Relaxed surfaces of MoTi4Sn3 (P-31m)

Miller indices refer to the conventional cell with roughly a = 8.0 Å, c = 5.4 Å. A slab's termination, or an adsorbate's site, needn't be the most stable one. Unless it was free, the lattice is the bulk crystal's, which may come from another functional.

A (0001) slab (4 Mo, 12 Sn and 16 Ti atoms), relaxed in RPBE:
32
Lattice="8.1249 0 0 -4.0625 7.0364 0 0 0 25.5589" pbc="T T F"
Ti 4.062 2.345 7.627
Sn -1.505 2.956 8.457
Sn 2.254 4.255 8.457
Sn -0.75 6.861 8.457
Ti 6.396 0.074 8.986
Ti 0.928 1.46 8.986
Ti 4.863 5.502 8.986
Mo 4.062 2.345 10.022
Mo 0 4.691 10.127
Ti -1.009 1.785 11.245
Ti 3.021 5.271 11.245
Ti -2.013 7.017 11.245
Sn 4.952 0.017 11.439
Sn 1.601 2.739 11.439
Sn 5.634 4.28 11.439
Ti 4.062 2.345 12.807
Ti 0 4.691 12.752
Sn -1.572 2.756 14.12
Sn 2.462 4.297 14.12
Sn -0.89 7.02 14.12
Ti 6.075 0.019 14.314
Ti 1.041 1.766 14.314
Ti 5.071 5.252 14.314
Mo 4.062 2.345 15.432
Mo 0 4.691 15.537
Ti -0.8 1.534 16.573
Ti 3.134 5.576 16.573
Ti -2.334 6.963 16.573
Sn 4.812 0.175 17.102
Sn 1.808 2.781 17.102
Sn 5.567 4.08 17.102
Ti 0 4.691 17.932

A (0001) slab with Cl added as an adsorbate (1 Cl, 4 Mo, 12 Sn and 16 Ti atoms), relaxed in RPBE with the first 23 atoms held:
33
Lattice="8.1249 0 0 -4.0625 7.0364 0 0 0 25.5589" pbc="T T F"
Ti 4.062 2.345 6.377
Sn -1.505 2.956 7.207
Sn 2.254 4.255 7.207
Sn -0.75 6.861 7.207
Ti 6.396 0.074 7.736
Ti 0.928 1.46 7.736
Ti 4.863 5.502 7.736
Mo 4.062 2.345 8.772
Mo 0 4.691 8.877
Ti -1.009 1.785 9.995
Ti 3.021 5.271 9.995
Ti -2.013 7.017 9.995
Sn 4.952 0.017 10.189
Sn 1.601 2.739 10.189
Sn 5.634 4.28 10.189
Ti 0 4.691 11.502
Ti 4.062 2.345 11.557
Sn -1.572 2.756 12.87
Sn 2.462 4.297 12.87
Sn -0.89 7.02 12.87
Ti 6.075 0.019 13.064
Ti 1.041 1.766 13.064
Ti 5.071 5.252 13.064
Mo 4.063 2.346 14.185
Mo 0 4.691 14.268
Ti -0.858 1.708 15.385
Ti 3.015 5.441 15.384
Ti -2.155 6.927 15.385
Sn 4.79 0.171 15.832
Sn 1.817 2.804 15.832
Sn 5.582 4.063 15.833
Ti 0 4.691 16.684
Cl 0.001 0.001 17.03

A (0001) slab with Cl added as an adsorbate (1 Cl, 4 Mo, 12 Sn and 16 Ti atoms), relaxed in RPBE with the first 23 atoms held:
33
Lattice="8.1249 0 0 -4.0625 7.0364 0 0 0 25.5589" pbc="T T F"
Ti 4.062 2.345 6.377
Sn -1.505 2.956 7.207
Sn 2.254 4.255 7.207
Sn -0.75 6.861 7.207
Ti 6.396 0.074 7.736
Ti 0.928 1.46 7.736
Ti 4.863 5.502 7.736
Mo 4.062 2.345 8.772
Mo 0 4.691 8.877
Ti -1.009 1.785 9.995
Ti 3.021 5.271 9.995
Ti -2.013 7.017 9.995
Sn 4.952 0.017 10.189
Sn 1.601 2.739 10.189
Sn 5.634 4.28 10.189
Ti 0 4.691 11.502
Ti 4.062 2.345 11.557
Sn -1.572 2.756 12.87
Sn 2.462 4.297 12.87
Sn -0.89 7.02 12.87
Ti 6.075 0.019 13.064
Ti 1.041 1.766 13.064
Ti 5.071 5.252 13.064
Mo 4.087 2.343 14.186
Mo -0.028 4.67 14.319
Ti 1.692 0.013 15.309
Ti 3.123 5.669 15.307
Ti -0.816 1.721 15.57
Sn 5.507 4.234 15.742
Sn 4.779 0.107 15.839
Sn 1.867 2.863 15.756
Ti -0.04 4.524 16.828
Cl -0.835 2.536 18.047

A (0001) slab with OH added as an adsorbate (1 H, 4 Mo, 1 O, 12 Sn and 16 Ti atoms), relaxed in RPBE with the first 23 atoms held:
34
Lattice="8.1249 0 0 -4.0625 7.0364 0 0 0 25.5589" pbc="T T F"
Ti 4.062 2.345 6.377
Sn -1.505 2.956 7.207
Sn 2.254 4.255 7.207
Sn -0.75 6.861 7.207
Ti 6.396 0.074 7.736
Ti 0.928 1.46 7.736
Ti 4.863 5.502 7.736
Mo 4.062 2.345 8.772
Mo 0 4.691 8.877
Ti -1.009 1.785 9.995
Ti 3.021 5.271 9.995
Ti -2.013 7.017 9.995
Sn 4.952 0.017 10.189
Sn 1.601 2.739 10.189
Sn 5.634 4.28 10.189
Ti 0 4.691 11.502
Ti 4.062 2.345 11.557
Sn -1.572 2.756 12.87
Sn 2.462 4.297 12.87
Sn -0.89 7.02 12.87
Ti 6.075 0.019 13.064
Ti 1.041 1.766 13.064
Ti 5.071 5.252 13.064
Mo 4.062 2.345 14.173
Mo 0 4.691 14.254
Ti -0.84 1.627 15.354
Ti 3.073 5.496 15.354
Ti -2.233 6.95 15.354
Sn 4.752 0.183 15.854
Sn 1.845 2.829 15.854
Sn 5.59 4.024 15.854
O 0 0 16.389
Ti 0 4.691 16.658
H 0 0 17.361
